Relaxed surfaces of MoZn3N4 (P-43m)

Miller indices refer to the conventional cell with roughly a = 4.6 Å. A slab's termination, or an adsorbate's site, needn't be the most stable one. Unless it was free, the lattice is the bulk crystal's, which may come from another functional.

A (110) slab (6 Mo, 24 N and 18 Zn atoms), relaxed in r2SCAN:
48
Lattice="6.4812 0 0 0 9.1658 0 0 0 24.3018" pbc="T T F"
N 3.284 3.7 7.314
N 3.284 8.283 7.314
Zn 2.287 2.226 7.597
Zn 2.287 6.809 7.597
N 1.588 1.053 8.841
N 1.588 5.636 8.841
N 4.682 1.053 8.932
Mo 3.234 4.544 8.891
N 4.682 5.635 8.932
Mo 3.234 9.127 8.891
Zn 6.378 0.217 9.103
Zn 6.378 4.8 9.103
N 3.157 3.43 10.439
N 3.157 8.013 10.439
Zn 1.558 2.253 10.531
Zn 4.776 2.275 10.52
Zn 1.558 6.836 10.531
Zn 4.776 6.858 10.52
N 6.417 3.473 10.603
N 6.417 8.056 10.603
N 1.471 1.029 12.151
N 4.917 1.043 12.151
Zn 3.2 4.51 12.151
Mo 6.424 4.541 12.151
N 1.471 5.612 12.151
N 4.917 5.626 12.151
Zn 3.2 9.093 12.151
Mo 6.424 9.124 12.151
N 6.417 3.473 13.699
N 6.417 8.056 13.699
Zn 1.558 2.253 13.771
Zn 4.776 2.275 13.782
Zn 1.558 6.836 13.771
Zn 4.776 6.858 13.782
N 3.157 3.43 13.863
N 3.157 8.013 13.863
Zn 6.378 0.217 15.199
Zn 6.378 4.8 15.199
N 4.682 1.053 15.37
Mo 3.234 4.544 15.411
N 4.682 5.635 15.37
Mo 3.234 9.127 15.411
N 1.588 1.053 15.461
N 1.588 5.636 15.461
Zn 2.287 2.226 16.705
Zn 2.287 6.809 16.705
N 3.284 3.7 16.988
N 3.284 8.283 16.988

A (110) slab with H added as an adsorbate (1 H, 6 Mo, 24 N and 18 Zn atoms, net moment 0.9 μB), relaxed in r2SCAN with the first 28 atoms held:
49
Lattice="6.4812 0 0 0 9.1658 0 0 0 24.3018" pbc="T T F"
N 3.284 3.7 6.064
N 3.284 8.283 6.064
Zn 2.287 2.226 6.347
Zn 2.287 6.809 6.347
N 1.588 1.053 7.591
Mo 3.234 4.544 7.641
N 1.588 5.636 7.591
Mo 3.234 9.127 7.641
N 4.682 1.053 7.682
N 4.682 5.635 7.682
Zn 6.378 0.217 7.853
Zn 6.378 4.8 7.853
N 3.157 3.43 9.189
N 3.157 8.013 9.189
Zn 1.558 2.253 9.281
Zn 4.776 2.275 9.27
Zn 1.558 6.836 9.281
Zn 4.776 6.858 9.27
N 6.417 3.473 9.353
N 6.417 8.056 9.353
N 1.471 1.029 10.901
N 4.917 1.043 10.901
Zn 3.2 4.51 10.901
Mo 6.424 4.541 10.901
N 1.471 5.612 10.901
N 4.917 5.626 10.901
Zn 3.2 9.093 10.901
Mo 6.424 9.124 10.901
N 6.412 8.029 12.43
Zn 1.564 2.261 12.497
Zn 4.771 2.279 12.523
N 6.415 3.465 12.451
Zn 1.566 6.848 12.509
Zn 4.774 6.844 12.543
N 3.16 3.434 12.625
N 3.17 8.03 12.649
Zn 6.377 0.154 13.924
Zn 6.368 4.789 13.941
N 4.659 0.997 14.118
N 1.582 1.029 14.193
Mo 3.221 4.561 14.172
N 4.682 5.645 14.16
N 1.57 5.661 14.194
Mo 3.207 9.129 14.195
Zn 2.115 2.293 15.442
Zn 2.138 6.772 15.538
N 3.213 3.703 15.746
N 3.117 8.26 15.92
H 3.813 8.272 16.654

A (110) slab with H added as an adsorbate (1 H, 6 Mo, 24 N and 18 Zn atoms, net moment 0.9 μB), relaxed in r2SCAN with the first 28 atoms held:
49
Lattice="6.4812 0 0 0 9.1658 0 0 0 24.3018" pbc="T T F"
N 3.284 3.7 6.064
N 3.284 8.283 6.064
Zn 2.287 2.226 6.347
Zn 2.287 6.809 6.347
N 1.588 1.053 7.591
Mo 3.234 4.544 7.641
N 1.588 5.636 7.591
Mo 3.234 9.127 7.641
N 4.682 1.053 7.682
N 4.682 5.635 7.682
Zn 6.378 0.217 7.853
Zn 6.378 4.8 7.853
N 3.157 3.43 9.189
N 3.157 8.013 9.189
Zn 1.558 2.253 9.281
Zn 4.776 2.275 9.27
Zn 1.558 6.836 9.281
Zn 4.776 6.858 9.27
N 6.417 3.473 9.353
N 6.417 8.056 9.353
N 1.471 1.029 10.901
N 4.917 1.043 10.901
Zn 3.2 4.51 10.901
Mo 6.424 4.541 10.901
N 1.471 5.612 10.901
N 4.917 5.626 10.901
Zn 3.2 9.093 10.901
Mo 6.424 9.124 10.901
N 6.425 3.488 12.434
N 6.409 8.029 12.424
Zn 1.558 2.256 12.497
Zn 4.8 2.293 12.523
N 3.165 3.392 12.527
Zn 1.566 6.83 12.527
Zn 4.777 6.828 12.594
N 3.163 8.049 12.667
Zn 6.387 0.187 13.906
N 4.712 1.053 14.076
Mo 3.213 4.491 14.101
N 4.726 5.549 14.127
Mo 3.192 0.055 14.197
N 1.556 1.093 14.191
N 1.6 5.605 14.16
Zn 6.396 4.564 14.255
Zn 1.434 2.578 15.417
Zn 2.369 6.773 15.378
N 3.12 3.485 15.531
H 0.064 3.441 15.599
N 3.239 8.31 15.733

A (110) slab (6 Mo, 24 N and 18 Zn atoms), relaxed in HSE06+D4 with the first 28 atoms held:
48
Lattice="6.4812 0 0 0 9.1658 0 0 0 24.3018" pbc="T T F"
N 3.284 3.7 6.064
N 3.284 8.283 6.064
Zn 2.287 2.226 6.347
Zn 2.287 6.809 6.347
N 1.588 1.053 7.591
Mo 3.234 4.544 7.641
N 1.588 5.636 7.591
Mo 3.234 9.127 7.641
N 4.682 1.053 7.682
N 4.682 5.635 7.682
Zn 6.378 0.217 7.853
Zn 6.378 4.8 7.853
N 3.157 3.43 9.189
N 3.157 8.013 9.189
Zn 1.558 2.253 9.281
Zn 4.776 2.275 9.27
Zn 1.558 6.836 9.281
Zn 4.776 6.858 9.27
N 6.417 3.473 9.353
N 6.417 8.056 9.353
N 1.471 1.029 10.901
N 4.917 1.043 10.901
Zn 3.2 4.51 10.901
Mo 6.424 4.541 10.901
N 1.471 5.612 10.901
N 4.917 5.626 10.901
Zn 3.2 9.093 10.901
Mo 6.424 9.124 10.901
N 6.418 3.488 12.424
N 6.418 8.071 12.424
Zn 1.56 2.262 12.503
Zn 4.773 2.286 12.513
Zn 1.56 6.845 12.503
Zn 4.773 6.868 12.513
N 3.156 3.436 12.608
N 3.156 8.019 12.608
Zn 6.378 0.229 13.933
Zn 6.378 4.812 13.933
N 4.668 1.05 14.094
Mo 3.233 4.552 14.129
N 4.668 5.633 14.094
Mo 3.233 9.135 14.129
N 1.599 1.053 14.186
N 1.599 5.635 14.186
Zn 2.304 2.221 15.434
Zn 2.304 6.804 15.434
N 3.285 3.717 15.688
N 3.285 8.3 15.688

A (110) slab with H added as an adsorbate (1 H, 6 Mo, 24 N and 18 Zn atoms, net moment 1 μB), relaxed in HSE06+D4 with the first 28 atoms held:
49
Lattice="6.4812 0 0 0 9.1658 0 0 0 24.3018" pbc="T T F"
N 3.284 3.7 6.064
N 3.284 8.283 6.064
Zn 2.287 2.226 6.347
Zn 2.287 6.809 6.347
N 1.588 1.053 7.591
Mo 3.234 4.544 7.641
N 1.588 5.636 7.591
Mo 3.234 9.127 7.641
N 4.682 1.053 7.682
N 4.682 5.635 7.682
Zn 6.378 0.217 7.853
Zn 6.378 4.8 7.853
N 3.157 3.43 9.189
N 3.157 8.013 9.189
Zn 1.558 2.253 9.281
Zn 4.776 2.275 9.27
Zn 1.558 6.836 9.281
Zn 4.776 6.858 9.27
N 6.417 3.473 9.353
N 6.417 8.056 9.353
N 1.471 1.029 10.901
N 4.917 1.043 10.901
Zn 3.2 4.51 10.901
Mo 6.424 4.541 10.901
N 1.471 5.612 10.901
N 4.917 5.626 10.901
Zn 3.2 9.093 10.901
Mo 6.424 9.124 10.901
N 6.418 3.487 12.43
N 6.423 8.051 12.405
Zn 1.56 2.256 12.486
Zn 4.775 2.265 12.533
Zn 1.592 6.868 12.487
Zn 4.766 6.87 12.501
N 3.162 3.434 12.623
N 3.182 8.036 12.603
Zn 6.357 0.177 13.922
Zn 6.406 4.836 13.913
N 4.642 0.968 14.095
Mo 3.249 4.57 14.124
N 4.692 5.644 14.117
N 1.561 1.027 14.182
N 1.624 5.672 14.18
Mo 3.174 9.109 14.178
Zn 2.238 2.278 15.351
Zn 2.293 6.72 15.547
N 3.261 3.732 15.691
N 3.136 8.28 15.921
H 3.707 8.471 16.73
